Relaxed crystal structures

CsNi2CoO6 (P-31m), relaxed in r2SCAN+U+rVV10:
{"group": "P-31m", "cell": {"a": 4.81, "c": 7.007}, "sites": [["Cs", "1b", 0, 0, 0.5], ["Co", "1a", 0, 0, 0], ["Ni", "2c", "1/3", "2/3", 0], ["O", "6k", 0.3387, 0, 0.1378]]}

Ag4Ni3O8 (C2/m), relaxed in r2SCAN+U+rVV10:
{"group": "C2/m", "cell": {"a": 10.071, "b": 5.663, "c": 6.888, "beta": 119.25}, "sites": [["Ag", "2a", 0, 0, 0], ["Ag", "2b", 0, 0.5, 0], ["Ag", "4e", 0.25, 0.25, 0], ["Ni", "2c", 0, 0, 0.5], ["Ni", "4f", 0.25, 0.25, 0.5], ["O", "4i", 0.1234, 0, 0.3373], ["O", "4i", 0.3777, 0, 0.6618], ["O", "8j", 0.1453, 0.2361, 0.6609]]}

SrNiO3 (R32), relaxed in r2SCAN+U+rVV10:
{"group": "R32", "cell": {"a": 5.381, "c": 20.489}, "sites": [["Sr", "3a", 0, 0, 0], ["Sr", "6c", 0, 0, 0.2262], ["Ni", "3b", 0, 0, 0.5], ["Ni", "6c", 0, 0, 0.3834], ["O", "9d", 0.461, 0, 0], ["O", "18f", 0.1753, 0.8133, 0.1086]]}

SrNiO3 (C2/c), relaxed in r2SCAN+U+rVV10:
{"group": "C2/c", "cell": {"a": 9.268, "b": 5.393, "c": 15.127, "beta": 115.54}, "sites": [["Sr", "4e", 0, 0.4487, 0.25], ["Sr", "8f", 0.7237, 0.9766, 0.0799], ["Ni", "4a", 0, 0, 0], ["Ni", "8f", 0.1182, 0.9565, 0.1764], ["O", "4e", 0, 0.9073, 0.25], ["O", "8f", 0.2627, 0.1613, 0.2708], ["O", "8f", 0.2132, 0.9802, 0.09], ["O", "8f", 0.9889, 0.203, 0.0966], ["O", "8f", 0.9742, 0.7508, 0.0756]]}

Ba2SrNi3O9 (R-3c), relaxed in r2SCAN+U+rVV10:
{"group": "R-3c", "cell": {"a": 5.546, "c": 41.132}, "sites": [["Sr", "6a", 0, 0, 0.25], ["Ba", "12c", 0, 0, 0.3609], ["Ni", "6b", 0, 0, 0], ["Ni", "12c", 0, 0, 0.0588], ["O", "18e", 0.5483, 0, 0.25], ["O", "36f", 0.2946, 0.1561, 0.0295]]}

SrNiO3 (C2/c), relaxed in rev-vdW-DF2:
{"group": "C2/c", "cell": {"a": 9.303, "b": 5.435, "c": 15.309, "beta": 115.67}, "sites": [["Sr", "4e", 0, 0.4433, 0.25], ["Sr", "8f", 0.7235, 0.975, 0.0787], ["Ni", "4a", 0, 0, 0], ["Ni", "8f", 0.1188, 0.9537, 0.1773], ["O", "4e", 0, 0.894, 0.25], ["O", "8f", 0.2653, 0.1512, 0.2737], ["O", "8f", 0.2146, 0.9786, 0.0908], ["O", "8f", 0.9891, 0.201, 0.0974], ["O", "8f", 0.9726, 0.7487, 0.0742]]}

SrNiO3 (C2/m), relaxed in r2SCAN+U+rVV10:
{"group": "C2/m", "cell": {"a": 9.332, "b": 5.353, "c": 14.042, "beta": 103.58}, "sites": [["Sr", "4i", 0.1263, 0, 0.4237], ["Sr", "4i", 0.2798, 0, 0.7495], ["Sr", "4i", 0.3496, 0, 0.0804], ["Ni", "2a", 0, 0, 0], ["Ni", "2d", 0, 0.5, 0.5], ["Ni", "4i", 0.0336, 0, 0.1767], ["Ni", "4i", 0.4146, 0, 0.3235], ["O", "4i", 0.1389, 0, 0.926], ["O", "4i", 0.2055, 0, 0.2734], ["O", "4i", 0.3964, 0, 0.5983], ["O", "8j", 0.0592, 0.2539, 0.7647], ["O", "8j", 0.0948, 0.2272, 0.0944], ["O", "8j", 0.1158, 0.2691, 0.5817]]}
